Relaxed crystal structures

Bi2O3 (P21/c), relaxed in HSE06:
{"group": "P2_1/c", "cell": {"a": 5.832, "b": 8.421, "c": 7.548, "beta": 113.1}, "sites": [["Bi", "4e", 0.5239, 0.176, 0.3598], ["Bi", "4e", 0.0439, 0.0374, 0.7778], ["O", "4e", 0.7755, 0.3111, 0.709], ["O", "4e", 0.2346, 0.0469, 0.1291], ["O", "4e", 0.2655, 0.025, 0.5062]]}

Bi2O3 (P-421c), relaxed in HSE06:
{"group": "P-42_1c", "cell": {"a": 7.891, "c": 5.689}, "sites": [["Bi", "8e", 0.0306, 0.2607, 0.2524], ["O", "8e", 0.2881, 0.3239, 0.0543], ["O", "4d", 0, 0.5, 0.4047]]}

Bi2O3 (Ia-3), relaxed in HSE06:
{"group": "Ia-3", "cell": {"a": 11.089}, "sites": [["Bi", "8b", 0.25, 0.25, 0.25], ["Bi", "24d", 0.9775, 0, 0.25], ["O", "48e", 0.4, 0.1566, 0.3767]]}

Bi2O3 (Pccn), relaxed in HSE06:
{"group": "Pccn", "cell": {"a": 5.366, "b": 12.668, "c": 5.633}, "sites": [["Bi", "8e", 0.0542, 0.1255, 0.1812], ["O", "4c", 0.25, 0.25, 0.4965], ["O", "8e", 0.14, 0.0551, 0.8441]]}

Bi2O3 (P31c), relaxed in HSE06:
{"group": "P31c", "cell": {"a": 7.853, "c": 6.116}, "sites": [["Bi", "2b", "1/3", "2/3", 0.53], ["Bi", "6c", 0.199, 0.8626, 0.0278], ["O", "6c", 0.1136, 0.8677, 0.4067], ["O", "6c", 0.5143, 0.599, 0.7231]]}

Bi2O3 (P63mc), relaxed in r2SCAN:
{"group": "P6_3mc", "cell": {"a": 7.693, "c": 5.951}, "sites": [["Bi", "2b", "1/3", "2/3", 0], ["Bi", "6c", 0.1747, 0.8253, 0.4961], ["O", "6c", 0.1266, 0.8734, 0.8874], ["O", "6c", 0.4608, 0.5392, 0.2168]]}

Bi2O3 (P42/n), relaxed in r2SCAN:
{"group": "P4_2/n", "origin": 1, "cell": {"a": 7.75, "c": 5.674}, "sites": [["Bi", "8g", 0.0101, 0.2554, 0.2401], ["O", "8g", 0.2878, 0.3143, 0.0223], ["O", "4e", 0, 0.5, 0.3975]]}

BiO2 (Pnna), relaxed in HSE06:
{"group": "Pnna", "cell": {"a": 5.788, "b": 12.083, "c": 5.078}, "sites": [["Bi", "4c", 0.25, 0, 0.2191], ["Bi", "4d", 0.6248, 0.25, 0.25], ["O", "8e", 0.0763, 0.0951, 0.9228], ["O", "8e", 0.136, 0.6821, 0.0064]]}

Bi2O3 (C2), relaxed in r2SCAN:
{"group": "I2", "cell": {"a": 10.277, "b": 10.299, "c": 10.299, "beta": 88.85}, "sites": [["Bi", "4c", 0.0207, 0.1779, 0.6901], ["Bi", "4c", 0.0172, 0.8228, 0.3259], ["Bi", "4c", 0.6621, 0.0066, 0.1907], ["Bi", "4c", 0.7048, 0.9873, 0.8369], ["Bi", "4c", 0.1823, 0.6551, 0.0193], ["Bi", "4c", 0.1695, 0.2914, 1.0003], ["O", "4c", 0.1345, 0.1239, 0.1271], ["O", "4c", 0.3231, 0.3158, 0.3144], ["O", "4c", 0.3083, 0.6855, 0.6814], ["O", "4c", 0.006, 0.3695, 0.2531], ["O", "4c", 0.0124, 0.6366, 0.7467], ["O", "4c", 0.2448, 0.0081, 0.3606], ["O", "4c", 0.2615, 0.9933, 0.6263], ["O", "4c", 0.3713, 0.2557, 0.0172], ["O", "4c", 0.36, 0.7432, 0.9854]]}

Bi2O3 (C2), relaxed in HSE06:
{"group": "I2", "cell": {"a": 10.49, "b": 10.395, "c": 10.408, "beta": 88.04}, "sites": [["Bi", "4c", 0.0371, 0.1779, 0.697], ["Bi", "4c", 0.0211, 0.8203, 0.3263], ["Bi", "4c", 0.6513, 0.0041, 0.1939], ["Bi", "4c", 0.7127, 0.9892, 0.8343], ["Bi", "4c", 0.1813, 0.6512, 0.0195], ["Bi", "4c", 0.1731, 0.2855, 0.0045], ["O", "4c", 0.1363, 0.1192, 0.122], ["O", "4c", 0.3253, 0.3202, 0.314], ["O", "4c", 0.3093, 0.6821, 0.6726], ["O", "4c", 0.0018, 0.3657, 0.2505], ["O", "4c", 0.0091, 0.638, 0.7458], ["O", "4c", 0.2384, 0.015, 0.36], ["O", "4c", 0.2725, 0.9974, 0.6271], ["O", "4c", 0.3701, 0.2561, 0.0208], ["O", "4c", 0.346, 0.7466, 0.9655]]}
